Relaxed crystal structures

La4IrAg (F-43m), relaxed in r2SCAN:
{"group": "F-43m", "cell": {"a": 14.178}, "sites": [["La", "16e", 0.099, 0.099, 0.099], ["La", "24f", 0.3097, 0, 0], ["La", "24g", 0.5587, 0.25, 0.25], ["Ir", "16e", 0.8913, 0.8913, 0.8913], ["Ag", "16e", 0.3291, 0.3291, 0.3291]]}

SrLa8Ir4 (C2/m), relaxed in r2SCAN:
{"group": "C2/m", "cell": {"a": 20.738, "b": 4.298, "c": 14.174, "beta": 132.36}, "sites": [["Sr", "2a", 0, 0, 0], ["La", "4i", 0.0428, 0, 0.7312], ["La", "4i", 0.2882, 0, 0.9316], ["La", "4i", 0.3356, 0, 0.6491], ["La", "4i", 0.3591, 0, 0.4039], ["Ir", "4i", 0.146, 0, 0.4664], ["Ir", "4i", 0.3364, 0, 0.1786]]}

La6Ir3Pt (P21/m), relaxed in r2SCAN:
{"group": "P2_1/m", "cell": {"a": 12.138, "b": 4.226, "c": 12.102, "beta": 109.9}, "sites": [["La", "2e", 0.0514, 0.25, 0.4011], ["La", "2e", 0.1028, 0.25, 0.9435], ["La", "2e", 0.3907, 0.25, 0.5503], ["La", "2e", 0.5691, 0.25, 0.9022], ["La", "2e", 0.7273, 0.25, 0.2389], ["La", "2e", 0.7686, 0.25, 0.7308], ["Ir", "2e", 0.0579, 0.25, 0.1695], ["Ir", "2e", 0.3399, 0.25, 0.9218], ["Ir", "2e", 0.7957, 0.25, 0.4946], ["Pt", "2e", 0.4395, 0.25, 0.3117]]}

La23Mg4Ir7 (P63mc), relaxed in r2SCAN:
{"group": "P6_3mc", "cell": {"a": 10.227, "c": 23.132}, "sites": [["La", "2a", 0, 0, 0], ["La", "2b", "1/3", "2/3", 0.1494], ["La", "6c", 0.1279, 0.8721, 0.1329], ["La", "6c", 0.2064, 0.7936, 0.2821], ["La", "6c", 0.208, 0.792, 0.4493], ["La", "6c", 0.2067, 0.7933, 0.719], ["La", "6c", 0.2069, 0.7931, 0.9895], ["La", "6c", 0.4606, 0.5394, 0.5871], ["La", "6c", 0.4608, 0.5392, 0.8549], ["Mg", "2a", 0, 0, 0.2504], ["Mg", "6c", 0.1035, 0.8965, 0.8622], ["Ir", "2b", "1/3", "2/3", 0.367], ["Ir", "6c", 0.1441, 0.8559, 0.5626], ["Ir", "6c", 0.4809, 0.5191, 0.2129]]}

La6Ir3Ag (P21/m), relaxed in r2SCAN:
{"group": "P2_1/m", "cell": {"a": 12.237, "b": 4.281, "c": 12.289, "beta": 109.62}, "sites": [["La", "2e", 0.0454, 0.25, 0.372], ["La", "2e", 0.2386, 0.25, 0.7895], ["La", "2e", 0.411, 0.25, 0.5703], ["La", "2e", 0.447, 0.25, 0.1054], ["La", "2e", 0.7359, 0.25, 0.7329], ["La", "2e", 0.9042, 0.25, 0.0485], ["Ir", "2e", 0.4217, 0.25, 0.3394], ["Ir", "2e", 0.669, 0.25, 0.0481], ["Ir", "2e", 0.997, 0.25, 0.7973], ["Ag", "2e", 0.7994, 0.25, 0.4359]]}

La6Ir3Ag (Cm), relaxed in r2SCAN:
{"group": "Cm", "cell": {"a": 14.513, "b": 4.023, "c": 10.468, "beta": 108.6}, "sites": [["La", "2a", 0.1322, 0, 0.9972], ["La", "2a", 0.8884, 0, 0.0163], ["La", "2a", 0.3789, 0, 0.3119], ["La", "2a", 0.5833, 0, 0.6642], ["La", "2a", 0.1294, 0, 0.3438], ["La", "2a", 0.864, 0, 0.6424], ["Ir", "2a", 0.5257, 0, 0.1608], ["Ir", "2a", 0.4754, 0, 0.8342], ["Ir", "2a", 0.7407, 0, 0.1964], ["Ag", "2a", 0.256, 0, 0.777]]}

La6Ir3Pt (R3), relaxed in r2SCAN:
{"group": "R3", "cell": {"a": 8.975, "c": 34.921}, "sites": [["La", "3a", 0, 0, 0], ["La", "3a", 0, 0, 0.5051], ["La", "3a", 0, 0, 0.0967], ["La", "3a", 0, 0, 0.9018], ["La", "3a", 0, 0, 0.6023], ["La", "3a", 0, 0, 0.4024], ["La", "9b", 0.9207, 0.601, 0.0373], ["La", "9b", 0.9168, 0.5973, 0.5417], ["La", "9b", 0.0806, 0.3999, 0.9658], ["La", "9b", 0.0747, 0.3997, 0.4661], ["Ir", "9b", 0.0469, 0.3175, 0.0502], ["Ir", "9b", 0.0503, 0.3137, 0.5489], ["Ir", "9b", 0.9494, 0.6854, 0.9545], ["Pt", "9b", 0.9483, 0.6816, 0.4548]]}

SrLa8Ir4 (I4/m), relaxed in r2SCAN:
{"group": "I4/m", "cell": {"a": 14.729, "c": 4.32}, "sites": [["Sr", "2a", 0, 0, 0], ["La", "8h", 0.3355, 0.0438, 0], ["La", "8h", 0.3467, 0.3018, 0], ["Ir", "8h", 0.1513, 0.328, 0]]}

La2Ir (I4/m), relaxed in r2SCAN:
{"group": "I4/m", "cell": {"a": 14.699, "c": 4.296}, "sites": [["La", "8h", 0.3419, 0.044, 0], ["La", "8h", 0.3471, 0.3037, 0], ["Ir", "8h", 0.1516, 0.3255, 0]]}
